Relaxed structures: amorphous Al79La16Ti5 oxide

A learned potential made each cell by melting and quenching, and DFT then relaxed it at 0 K.

A cell of the glass, with its volume free (Al32La6O61Ti2), relaxed in r2SCAN+rVV10:
101
Lattice="10.5805 0 0 0 10.5805 0 0 0 10.5805" pbc="T T T"
O 7.256 7.397 0.179
Al 9.874 0.79 0.277
Al 8.94 3.802 0.257
O 2.798 5.138 0.279
Al 2.296 0.718 0.462
O 4.248 7.521 0.521
Al 6.095 2.715 0.675
Al 4.468 5.785 0.672
O 9.105 9.834 0.833
O 1.848 2.391 0.999
La 5.416 9.564 1.074
O 7.599 3.303 1.244
O 4.468 3.356 1.219
La 0.473 6.346 1.332
O 10.137 4.167 1.524
O 3.043 10.168 1.531
O 5.851 1.322 1.802
O 9.972 1.473 1.885
O 5.631 5.949 1.989
Al 7.289 7.035 1.975
Al 0.496 2.809 2.068
O 9.188 7.52 2.345
Al 9.626 9.244 2.386
Al 2.51 8.881 2.613
O 6.89 8.637 2.669
Al 4.787 2.387 2.785
O 2.167 7.131 2.808
O 0.762 9.363 2.92
O 7.667 5.788 3.213
La 8.005 1.904 3.419
Al 6.03 5.143 3.515
O 5.912 3.41 3.643
O 3.979 8.816 3.646
O 1.066 2.936 3.688
O 3.705 1.568 3.83
O 9.098 10.154 3.787
O 10.569 5.938 4.072
Al 8.904 6.547 4.211
Al 7.413 9.261 4.319
Al 1.459 6.863 4.377
O 6.592 0.27 4.515
Al 2.176 1.93 4.551
Al 0.228 9.764 4.672
O 5.023 5.871 4.773
Al 4.579 7.575 4.813
O 8.621 8.091 5.049
O 1.606 0.356 5.135
O 8.89 3.21 5.065
O 6.149 8.248 5.279
O 1.025 8.245 5.352
La 4.555 10.407 5.44
La 0.505 4.295 5.73
O 8.093 5.817 5.705
O 2.303 6.013 5.658
O 2.368 2.986 5.947
Al 8.135 4.196 6.275
O 3.669 8.129 6.255
O 10.154 10.246 6.276
Al 7.445 7.434 6.474
Al 2.029 7.528 6.871
Al 1.167 0.133 6.982
O 6.592 3.907 6.966
La 4.598 5.307 7.111
O 7.609 9.227 7.078
Al 9.362 9.036 7.203
O 2.875 0.644 7.413
O 4.385 2.764 7.537
O 9.146 7.305 7.504
Al 2.555 2.446 7.608
O 9.408 4.027 7.568
O 5.582 0.465 7.71
O 7.997 1.475 7.739
O 0.634 1.785 7.651
O 0.845 6.089 7.706
O 6.509 6.657 7.842
Ti 6.125 2.387 7.855
O 1.276 9.012 7.876
Al 9.557 2.295 8.133
Al 7.232 10.477 8.197
O 3.052 6.742 8.499
Al 4.077 0.419 8.677
Ti 9.765 6.011 8.684
O 2.463 3.766 8.814
O 9.455 9.724 8.882
Al 1.918 5.437 9.139
Al 6.811 6.115 9.51
Al 0.492 8.986 9.526
O 3.988 9.515 9.47
O 6.182 2.389 9.593
O 8.313 5.128 9.747
O 5.362 5.222 9.827
Al 3.247 7.997 9.776
O 6.998 9.862 9.81
O 3.451 1.534 9.924
O 9.471 2.284 9.922
O 0.336 5.155 9.883
O 9.811 7.557 9.967
Al 8.387 8.761 10.144
O 0.837 0.072 10.302
O 1.646 8.037 10.484
Al 3.057 3.312 10.577

A cell of the glass, with its volume free (Al31La7O61Ti2), relaxed in r2SCAN+rVV10:
101
Lattice="10.6035 0 0 0 10.6035 0 0 0 10.6035" pbc="T T T"
O 2.749 6.022 0.059
Al 4.853 1.857 0.213
O 5.433 5.474 0.161
O 7.696 6.788 0.205
Al 5.883 7.256 0.326
La 9.41 0.758 0.524
La 0.211 4.989 0.598
O 0.72 7.616 0.896
Al 2.723 10.571 1.03
O 3.863 3.556 1.127
O 4.474 9.953 1.063
Al 2.519 7.462 1.156
O 0.844 10.188 1.223
Al 4.059 5.366 1.419
O 4.312 7.362 1.401
La 7.107 3.908 1.506
O 5.939 1.845 1.629
O 6.559 8.204 1.753
O 9.073 2.828 2.035
O 1.086 3.321 1.987
Al 8.034 7.223 1.977
Al 2.743 2.779 2.211
O 8.908 5.627 2.214
Al 0.41 8.81 2.326
O 2.496 5.844 2.397
O 9.251 8.397 2.443
Al 5.021 8.797 2.381
O 2.781 1.054 2.485
O 7.952 0.274 2.676
O 5.429 5.179 2.78
O 2.147 8.482 2.897
Al 6.305 0.811 2.992
Al 10.359 3.155 3.154
Al 8.818 9.708 3.588
O 5.263 10.104 3.577
Al 1.871 5.049 3.807
O 7.446 6.767 3.814
O 10.553 9.878 3.814
O 2.825 3.523 3.851
O 0.089 4.791 3.974
Al 8.959 5.563 4.037
O 4.572 7.605 3.993
Ti 5.617 6.108 4.357
Al 2.836 7.78 4.382
La 1.812 0.412 4.465
O 6.21 1.827 4.484
O 0.185 2.174 4.508
O 8.101 4.092 4.669
O 2.28 6.256 5.073
O 7.926 9.279 5.071
Al 3.538 3.312 5.448
O 9.375 6.655 5.43
O 4.621 4.802 5.468
Ti 7.298 2.705 5.595
Al 7.861 7.544 5.572
O 2.61 8.966 5.693
O 3.605 1.619 5.824
O 8.612 1.302 5.876
O 6.437 6.648 6.006
La 4.866 10.346 5.967
Al 10.196 2.013 6.123
O 2.337 4.096 6.493
Al 8.084 10.298 6.546
Al 3.476 5.659 6.628
O 0.862 0.971 6.762
La 0.255 5.488 6.838
O 4.319 7.327 7.022
O 6.584 2.919 7.221
O 6.629 0.283 7.272
O 9.903 3.256 7.341
O 9.525 9.721 7.322
Al 2.786 8.333 7.459
O 7.533 8.278 7.456
O 2.198 6.567 7.672
Al 5.975 7.302 7.722
Al 0.498 10.235 7.811
O 3.727 9.724 8.083
O 1.161 8.687 8.242
O 3.991 4.834 8.329
O 6.622 5.775 8.462
O 9.446 6.683 8.503
Al 9.051 8.414 8.468
Al 6.534 1.606 8.567
La 1.87 2.292 8.786
Al 9.247 3.005 8.99
O 1.142 4.605 9.06
Al 2.573 5.57 9.057
O 8.2 1.626 9.202
Al 5.487 4.63 9.184
O 0.778 0.294 9.38
Al 8.122 5.936 9.353
O 5.488 8.125 9.427
O 5.476 0.591 9.619
O 5.798 3.004 9.729
Al 4.495 9.655 9.729
O 8.602 4.373 9.891
O 9.58 9.129 9.963
O 10.541 2.627 10.105
Al 0.826 9.113 10.148
O 3.132 1.342 10.516
O 2.631 8.984 10.534

A cell of the glass, with its volume free (Al32La6O61Ti2), relaxed in r2SCAN+rVV10:
101
Lattice="10.5242 0 0 0 10.5242 0 0 0 10.5242" pbc="T T T"
La 9.363 4.759 0.099
La 6.052 6.654 0.147
O 5.501 9.375 0.123
O 7.053 4.226 0.385
Al 6.108 0.451 0.556
Al 3.297 4.277 0.599
Al 9.745 7.845 0.84
Al 3.843 9.004 0.836
Ti 9.428 0.728 0.857
O 0.845 0.773 0.871
O 4.503 0.887 1.237
O 9.707 2.516 1.219
O 4.849 3.592 1.236
O 0.559 6.764 1.192
O 2.613 2.623 1.286
O 8.365 6.807 1.384
O 7.595 0.371 1.576
O 9.94 9.452 1.607
O 3.151 5.508 1.873
O 2.499 9.469 1.881
Al 0.882 2.435 1.972
Al 6.506 4.067 2.05
Al 4.338 2.272 2.313
Al 0.938 10.145 2.331
O 4.538 8.182 2.438
O 5.973 5.769 2.485
Al 1.456 5.981 2.475
O 0.854 4.147 2.686
O 6.155 2.482 2.836
O 8.079 4.498 2.889
Al 7.694 6.41 3.044
Al 7.088 1.024 3.124
Al 4.264 6.24 3.14
O 0.72 1.195 3.277
Al 2.888 8.685 3.399
O 7.338 8.133 3.491
O 5.809 10.504 3.646
O 2.612 6.958 3.722
O 0.175 6.254 3.922
Al 5.716 8.684 3.926
O 1.177 9.152 3.901
O 3.687 2.038 4.007
O 8.351 1.648 4.107
Al 8.144 3.422 4.315
Al 0.401 4.535 4.386
O 4.394 4.78 4.368
O 5.149 7.068 4.585
Al 4.482 0.564 4.669
O 3.809 9.463 4.703
Al 0.333 7.83 4.756
O 7.653 6.233 4.952
O 9.44 8.85 4.987
Al 3.462 3.506 5.109
La 10.092 0.566 5.245
O 9.598 3.82 5.231
Al 5.952 5.45 5.159
O 6.803 3.865 5.325
O 1.832 4.119 5.326
Al 7.958 7.991 5.364
O 6.624 9.121 5.795
O 5.264 1.168 6.083
La 3.444 7.232 6.219
O 1.005 7.475 6.334
Al 6.566 0.077 6.716
O 3.838 3.25 6.877
O 5.545 5.737 6.86
O 0.306 1.844 7.02
O 8.813 7.477 7.055
O 8.018 0.93 7.17
La 8.131 4.755 7.171
Al 4.901 1.956 7.736
La 1.36 3.899 7.767
O 3.768 8.857 7.818
Al 4.653 4.656 7.892
O 3.1 5.665 7.911
Al 0.044 7.272 7.865
O 0.964 9.971 7.939
O 5.634 0.298 8.242
O 6.079 3.321 8.166
O 10.349 5.528 8.165
Ti 0.335 0.984 8.568
Al 8.063 7.6 8.618
O 6.475 8.203 8.667
Al 2.291 9.152 8.726
Al 7.987 1.751 8.758
O 9.018 3.174 8.783
O 1.489 7.611 8.933
Al 5.135 9.273 8.858
O 7.718 5.961 9.17
O 1.662 1.946 9.266
O 4.204 2.24 9.429
Al 2.591 6.376 9.521
O 9.199 0.612 9.583
O 9.485 7.977 9.579
O 4.659 4.847 9.716
Al 5.737 3.29 10.015
O 3.062 10.114 9.985
O 6.77 1.738 10.081
O 1.95 4.816 10.107
O 3.727 7.493 10.333
Al 2.984 1.348 10.427

A cell of the glass, with its volume free (Al31La7O61Ti2), relaxed in r2SCAN+rVV10:
101
Lattice="10.5491 0 0 0 10.5491 0 0 0 10.5491" pbc="T T T"
O 8.408 3.17 0.003
O 3.748 7.174 0.006
O 6.149 1.207 0.152
O 3.541 2.665 0.229
Al 1.912 3.263 0.241
Al 0.727 6.072 0.228
O 2.19 5.013 0.45
O 9.093 7.938 0.67
O 4.577 9.48 0.657
Al 9.832 3.061 1.07
O 4.959 5.085 1.145
O 9.525 1.116 1.22
O 10.307 4.843 1.22
La 6.906 9.785 1.331
Al 7.971 6.515 1.366
Al 0.788 0.631 1.474
O 0.981 2.507 1.537
O 0.41 9.372 1.623
La 5.457 2.933 1.828
O 6.533 7.442 1.909
La 2.794 8.487 1.888
O 0.929 6.852 1.963
O 7.307 5.008 2.218
O 2.364 0.364 2.261
Al 10.135 8.087 2.544
Al 0.981 5.193 2.61
Al 5.643 5.973 2.564
O 7.225 1.174 2.863
Al 8.924 1.384 2.872
O 9.206 3.149 2.872
O 8.849 6.774 2.972
O 8.751 9.264 3.128
O 4.152 6.943 3.319
Al 8.663 4.852 3.399
O 4.764 1.31 3.462
O 2.324 4.454 3.452
Al 3.232 0.58 3.736
O 5.126 4.632 3.777
O 10.192 0.773 3.909
O 6.303 9.344 3.946
O 10.389 5.169 3.979
Al 7.706 7.957 3.965
O 3.607 9.408 4.131
Al 6.202 0.607 4.19
O 0.531 8.498 4.167
Al 3.454 5.521 4.33
Al 5.011 8.183 4.413
O 6.382 6.834 4.503
Al 9.803 9.677 4.612
La 0.486 2.882 4.82
O 7.863 4.681 4.974
O 2.032 6.583 5.018
O 2.478 1.331 5.153
Al 6.056 5.149 5.246
O 8.87 8.065 5.324
Ti 0.299 6.56 5.385
O 6.698 1.28 5.652
O 4.328 5.541 5.949
O 9.064 2.343 6.14
O 4.811 8.237 6.174
La 2.439 9.017 6.183
O 9.66 10.299 6.34
Al 8.059 3.747 6.479
O 0.262 5.142 6.492
Al 8.03 0.812 6.643
O 6.306 4.123 6.749
Al 2.682 1.795 6.859
O 0.231 7.848 6.987
O 7.385 9.676 6.984
O 1.24 2.836 7.108
Al 9.005 8.641 7.052
Al 4.095 6.288 7.543
Ti 6.085 8.54 7.55
O 2.194 0.3 7.675
O 4.137 2.249 7.688
O 2.652 7.219 7.721
O 7.933 7.406 7.793
Al 5.121 3.646 8.006
O 8.891 4.194 8.017
Al 0.222 4.174 8.051
La 10.518 1.002 8.424
O 8.106 1.27 8.39
Al 1.06 7.114 8.36
O 5.406 6.992 8.47
O 4.749 9.447 8.499
O 4.007 4.876 8.701
O 0.416 5.641 9.045
O 9.495 9.121 8.988
O 6.393 3.512 9.235
Al 7.9 4.494 9.447
Al 8.227 7.745 9.498
O 0.593 3.085 9.574
La 3.753 0.612 9.721
Al 7.291 2.018 9.703
O 6.753 8.634 9.845
Al 4.981 8.221 9.889
O 1.071 7.737 10.036
O 7.937 6.046 10.184
O 1.075 0.097 10.257
Al 3.843 5.446 10.428
Al 10.545 9.07 10.455

A cell of the glass, with its volume free (Al32La6O61Ti2), relaxed in r2SCAN+rVV10:
101
Lattice="10.6167 0 0 0 10.6167 0 0 0 10.6167" pbc="T T T"
Al 10.186 1.8 0.087
O 5.393 8.127 0.284
Al 7.478 1.116 0.467
O 0.109 8.986 0.708
Al 3.666 2.089 0.753
Al 8.868 4.218 0.793
O 9.128 0.497 0.874
O 2.501 3.403 0.89
Al 9.855 7.371 0.881
Al 1.572 10.144 0.881
Al 2.926 5.103 1.071
O 10.326 3.212 1.166
O 9.15 5.802 1.511
La 7.019 6.793 1.493
O 3.13 0.579 1.613
Al 5.54 3.816 1.566
O 6.464 0.657 1.831
O 4.534 5.215 1.943
O 7.231 4.189 1.978
Al 9.827 9.91 2.135
O 1.673 5.287 2.242
O 8.963 8.265 2.232
Al 1.03 3.587 2.302
La 4.831 9.387 2.337
O 4.735 2.53 2.399
O 0.799 10.588 2.476
O 4.037 7.398 3.194
Al 2.268 0.634 3.273
Al 5.842 1.478 3.282
O 6.607 8.201 3.277
O 1.7 2.339 3.352
O 0.975 7.478 3.564
O 2.908 9.605 3.604
Al 4.375 5.78 3.728
Al 7.315 4.007 3.762
O 0.051 4.256 3.77
Al 8.2 8.537 3.823
Al 1.071 5.734 3.898
O 9.071 10.052 3.931
O 7.049 2.368 4.18
O 5.929 5.047 4.203
Ti 2.554 7.969 4.223
O 5.155 0.437 4.491
O 2.825 5.66 4.618
O 8.36 4.791 4.87
O 2.572 0.906 5.121
Al 1.319 2.155 5.103
O 8.365 7.503 5.272
O 10.473 1.342 5.489
Al 10.045 4.34 5.483
O 0.207 5.999 5.638
Ti 7.04 6.083 5.617
Al 9.75 10.421 5.57
O 5.411 6.938 5.741
Al 3.962 0.236 6.029
O 1.14 3.613 6.05
O 2.59 8.11 6.036
O 0.042 8.925 6.073
Al 9.882 7.351 6.212
La 6.84 1.421 6.422
O 8.414 10.469 6.731
O 5.239 9.75 6.774
O 4.573 1.619 7.022
La 2.679 5.791 7.049
O 9.424 3.676 7.057
Al 5.521 8.056 7.068
Al 1.518 8.994 7.246
O 7.235 5.628 7.274
O 2.817 10.248 7.638
Al 0.467 3.196 7.724
O 9.445 6.98 7.911
O 1.868 2.14 7.995
Al 3.585 2.435 8.199
O 6.904 3.097 8.224
O 4.16 4.099 8.216
O 6.921 8.095 8.161
O 1.495 7.504 8.296
O 4.333 7.5 8.279
O 0.448 10.035 8.329
O 0.967 4.767 8.411
Al 8.584 3.375 8.672
Al 1.69 0.572 8.79
Al 7.75 6.585 8.771
La 8.852 9.554 8.904
O 10.008 2.302 8.993
Al 10.45 5.929 8.986
Al 5.701 4.046 9.084
La 4.829 9.981 9.188
O 8.918 4.956 9.546
O 6.971 0.276 9.628
O 3.642 1.381 9.677
O 6.156 5.703 9.722
Al 4.786 6.872 9.83
Al 1.905 7.573 10.014
O 8.425 7.519 10.27
O 3.187 6.296 10.402
O 1.076 0.884 10.458
O 0.491 6.601 10.483
O 2.659 9.082 10.541
O 8.124 2.734 10.61
O 5.18 3.246 10.601

A cell of the glass, with its volume free (Al32La6O61Ti2), relaxed in r2SCAN+rVV10:
101
Lattice="10.5573 0 0 0 10.5573 0 0 0 10.5573" pbc="T T T"
O 4.751 6.728 0.034
La 3.758 10.298 0.124
O 0.764 3.441 0.164
Al 9.043 10.093 0.328
Al 5.898 3.258 0.414
O 4.509 2.121 0.593
Al 10.482 4.96 0.671
O 9.646 1.186 0.786
O 6.076 10.278 0.753
Al 0.745 1.914 1.109
O 8.846 4.042 1.051
O 9.185 6.701 1.104
O 6.999 2.015 1.232
O 3.175 4.112 1.324
Al 7.775 5.489 1.362
La 0.887 8.212 1.359
O 6.103 4.738 1.458
O 1.035 5.833 1.732
Al 5.08 6.239 1.694
O 9.031 9.154 1.85
Al 8.567 2.348 2.121
O 2.735 9.515 2.098
Al 3.792 2.542 2.159
Al 6.362 0.456 2.328
O 2.217 1.694 2.26
O 6.373 7.236 2.283
Al 2.391 5.125 2.491
O 10.316 2.628 2.615
Al 8.895 7.435 2.778
O 3.675 6.332 2.891
O 8.026 0.72 3.01
Al 2.072 0.153 3.143
O 5.039 1.392 3.124
O 8.315 5.758 3.123
O 0.372 10.445 3.284
O 4.342 3.596 3.508
O 7.433 3.208 3.632
O 10.484 7.793 3.565
O 5.704 9.685 3.642
Ti 9.214 10.021 3.696
Al 6.392 8.089 3.804
O 1.899 4.206 3.932
Al 0.458 3.201 4.064
O 8.083 8.387 4.095
Al 5.814 2.811 4.229
Al 8.228 4.594 4.374
Al 3.699 6.925 4.623
Al 4.726 0.136 4.728
O 2.924 0.475 4.655
O 2.478 8.116 4.908
O 9.693 3.892 4.97
Al 3.491 4.053 4.963
O 5.452 7.082 4.977
Al 0.699 7.843 5.121
O 8.927 0.09 5.4
O 0.662 2.081 5.427
O 5.878 1.392 5.467
O 5.499 4.08 5.58
O 3.292 5.612 5.698
O 7.726 5.556 5.808
Al 2.167 1.4 5.977
Al 7.471 0.815 6.082
O 3.168 2.817 6.137
Al 5.971 5.738 6.095
O 0.046 6.525 6.081
O 0.708 9.226 6.238
O 4.326 9.698 6.252
Al 9.836 2.765 6.477
Al 2.528 9.164 6.56
Al 9.125 5.915 6.847
O 8.186 2.197 6.872
O 7.014 9.929 7.003
O 9.773 4.344 7.447
O 2.322 0.41 7.45
La 1.529 5.299 7.514
O 2.553 7.657 7.571
La 9.33 9.46 7.636
La 5.064 2.874 7.742
Al 5.404 9.776 7.675
O 5.601 5.833 7.77
O 0.104 1.909 7.962
O 8.725 7.193 7.987
O 5.315 0.664 8.732
Al 1.645 1.539 8.733
O 2.759 2.939 8.79
O 4.745 8.671 8.843
Ti 3.41 7.421 9.194
La 9.072 2.941 9.367
O 2.676 5.631 9.399
O 8.146 0.218 9.513
O 6.767 2.657 9.468
Al 5.82 5.815 9.486
O 10.346 5.721 9.637
O 4.919 4.254 9.751
Al 9.048 6.936 9.768
O 9.744 8.702 9.95
Al 6.608 0.892 10.026
Al 3.119 4.064 10.12
O 7.466 5.952 10.087
O 2.384 8.423 10.191
O 1.565 0.853 10.338
